Relaxed surfaces of In11S16 (P-4m2)

Miller indices refer to the conventional cell with roughly a = 7.7 Å, c = 10.9 Å. A slab's termination, or an adsorbate's site, needn't be the most stable one. Unless it was free, the lattice is the bulk crystal's, which may come from another functional.

A (001) slab (11 In and 16 S atoms), relaxed in r2SCAN:
27
Lattice="7.7125 0 0 0 7.7125 0 0 0 22.6818" pbc="T T F"
S 1.698 0 7.046
S 6.015 0 7.046
S 1.759 3.856 7.344
S 5.954 3.856 7.344
In 0 1.929 7.47
In 0 5.783 7.47
In 3.856 0 8.372
In 2.016 3.856 9.869
In 5.696 3.856 9.869
S 0 2.087 10.04
S 0 5.625 10.04
S 3.856 2.009 10.085
S 3.856 5.703 10.085
In 0 0 11.341
S 2.087 0 12.642
S 5.625 0 12.642
S 2.009 3.856 12.597
S 5.703 3.856 12.597
In 3.856 2.016 12.813
In 3.856 5.696 12.813
In 0 3.856 14.31
In 1.929 0 15.212
In 5.783 0 15.212
S 3.856 1.759 15.338
S 3.856 5.954 15.338
S 0 1.698 15.636
S 0 6.015 15.636

A (111) slab (33 In and 48 S atoms), relaxed in r2SCAN:
81
Lattice="10.9072 0 0 5.4536 12.2053 0 0 0 27.9377" pbc="T T F"
S 1.73 0.494 6.977
S 3.804 6.836 7.016
S 6.4 0.917 7.116
S 9.98 6.828 7.445
In 13.635 11.133 7.585
In 3.988 0.76 7.788
In 12.475 6.983 7.879
S 6.882 9.018 8.187
S 4.201 3.205 8.455
S 9.339 3.026 8.564
In 6.759 2.791 8.792
In 9.368 8.964 8.827
In 5.288 7.268 8.928
S 12.069 9.264 8.851
In 6.727 11.467 9.066
In 9.561 5.348 9.521
S 6.89 5.377 9.643
S 9.227 11.325 9.696
S 15.173 11.587 9.831
S 12.181 5.565 9.979
In 2.776 3.56 10.409
In 9.523 1.805 10.838
S 1.29 1.641 10.901
S 9.583 7.717 11.038
S 3.975 7.92 11.01
S 6.934 1.88 11.109
In 12.192 8.1 11.199
S 9.5 4.232 12.018
S 6.716 10.412 12.007
In 6.877 4.228 12.067
In 14.989 10.316 12.24
S 4.236 4.368 12.303
S 12.411 10.315 12.342
In 8.135 8.626 12.911
In 1.612 0.485 13.242
S 9.731 0.577 13.212
S 4.145 0.718 13.429
S 6.774 6.545 13.376
In 4.136 6.81 13.388
S 12.38 6.828 13.474
In 10.896 4.895 13.969
S 1.473 2.962 14.464
In 4.136 2.98 14.55
S 4.145 9.072 14.508
S 6.774 3.245 14.562
S 9.731 9.213 14.726
In 12.519 9.305 14.696
In 8.135 1.164 15.026
S 4.236 5.422 15.635
S 6.958 11.68 15.595
In 9.535 11.68 15.698
In 6.877 5.561 15.871
S 9.5 5.558 15.919
S 12.169 11.583 15.931
In 1.284 1.69 16.738
S 6.934 7.91 16.829
S 3.975 1.87 16.927
S 9.583 2.073 16.9
S 12.197 8.149 17.037
In 9.523 7.985 17.1
In 13.683 6.23 17.529
S 12.181 4.225 17.959
S 9.72 10.408 18.107
S 14.681 10.67 18.241
S 6.89 4.413 18.295
In 9.561 4.442 18.417
In 12.181 10.528 18.872
In 5.288 2.522 19.01
S 1.162 0.526 19.087
In 9.368 0.826 19.111
In 6.759 6.999 19.146
S 9.339 6.764 19.374
S 4.201 6.585 19.482
S 6.882 0.772 19.751
In 1.568 2.807 20.059
In 14.895 9.029 20.15
In 8.181 10.863 20.353
S 9.98 2.962 20.492
S 6.4 8.873 20.822
S 3.804 2.954 20.921
S 12.637 9.296 20.96

A (113) slab (44 In and 64 S atoms), relaxed in r2SCAN with the first 40 atoms held:
108
Lattice="10.9072 0 0 5.4536 19.6698 0 0 0 26.2073" pbc="T T F"
In 8.18 18.949 11.002
S 4.015 11.008 11.248
S 6.881 1.026 11.279
S 1.233 1.29 11.323
In 12.255 10.908 11.263
In 9.449 1.072 11.404
S 9.617 10.993 11.492
S 4.163 14.739 11.93
In 9.449 4.989 12.018
S 12.14 4.771 12.099
S 6.881 5.035 12.143
S 9.469 14.724 12.174
In 6.801 14.823 12.159
In 2.727 6.782 12.42
S 14.933 18.534 12.721
S 6.892 8.615 12.845
In 9.56 8.667 12.759
In 12.366 18.632 12.812
S 12.198 8.846 12.925
S 9.675 18.474 12.982
In 5.454 10.598 13.225
S 9.675 2.721 13.467
S 12.198 12.349 13.525
In 1.458 2.563 13.637
S 6.892 12.581 13.605
S 4.026 2.661 13.728
In 9.56 12.528 13.69
In 13.634 14.413 14.03
In 6.801 6.372 14.291
S 9.469 6.471 14.275
S 6.881 16.16 14.306
In 9.449 16.206 14.431
S 12.14 16.424 14.351
S 4.163 6.456 14.519
In 3.995 0.453 15.046
S 9.617 10.203 14.958
S 6.686 0.235 15.126
S 1.427 0.499 15.171
S 4.015 10.188 15.202
In 12.255 10.287 15.186
S 9.744 11.504 7.282
S 1.64 1.86 7.515
In 6.329 18.93 7.482
S 6.371 1.649 7.597
S 3.672 11.723 7.597
S 9.306 15.416 7.939
In 12.06 11.485 7.987
S 1.764 5.514 8.192
In 3.949 1.635 8.254
S 6.463 5.581 8.404
S 4.516 15.515 8.377
In 7.004 15.354 8.659
In 4.029 5.42 8.913
S 6.642 9.259 8.879
S 9.559 18.928 8.966
In 4.139 9.669 9.129
S 14.845 19.256 9.092
S 12.474 9.357 9.238
In 8.31 11.146 9.249
In 12.229 19.349 9.166
In 1.171 3.488 9.525
In 4.082 13.322 9.63
In 6.776 3.34 9.652
S 6.748 13.144 9.919
S 12.308 13.233 9.871
S 9.475 3.33 9.985
In 10.628 15.175 9.979
S 4.142 3.238 10.17
S 12.3 17.049 10.381
In 6.936 7.136 10.479
In 14.956 17.112 10.54
S 4.261 7.357 10.568
S 6.727 16.946 10.65
S 9.476 7.209 10.688
In 8.259 2.151 15.443
S 6.785 4.204 15.762
S 9.475 13.985 15.758
In 4.105 4.026 15.947
S 4.272 13.834 15.869
S 1.421 4.176 15.962
In 6.936 14.068 15.971
S 15.221 18.005 16.248
In 10.657 5.99 16.45
S 6.753 8.06 16.522
S 9.431 17.861 16.473
S 12.313 7.964 16.573
In 4.084 7.842 16.823
In 6.806 17.898 16.96
In 8.311 10.038 17.204
S 12.487 11.835 17.212
In 11.978 17.845 17.182
In 1.385 1.867 17.268
In 4.149 11.509 17.323
S 3.914 1.929 17.356
S 9.679 2.265 17.448
In 14.917 15.836 17.44
S 6.648 11.934 17.566
In 7.049 5.819 17.726
S 6.453 15.615 18.041
S 4.569 5.655 18.058
S 12.622 15.634 18.073
In 14.883 19.576 18.222
S 9.334 5.811 18.489
In 12.065 9.702 18.457
S 3.677 9.457 18.85
S 6.42 19.545 18.889
S 12.609 19.424 18.951
S 9.749 9.719 19.169
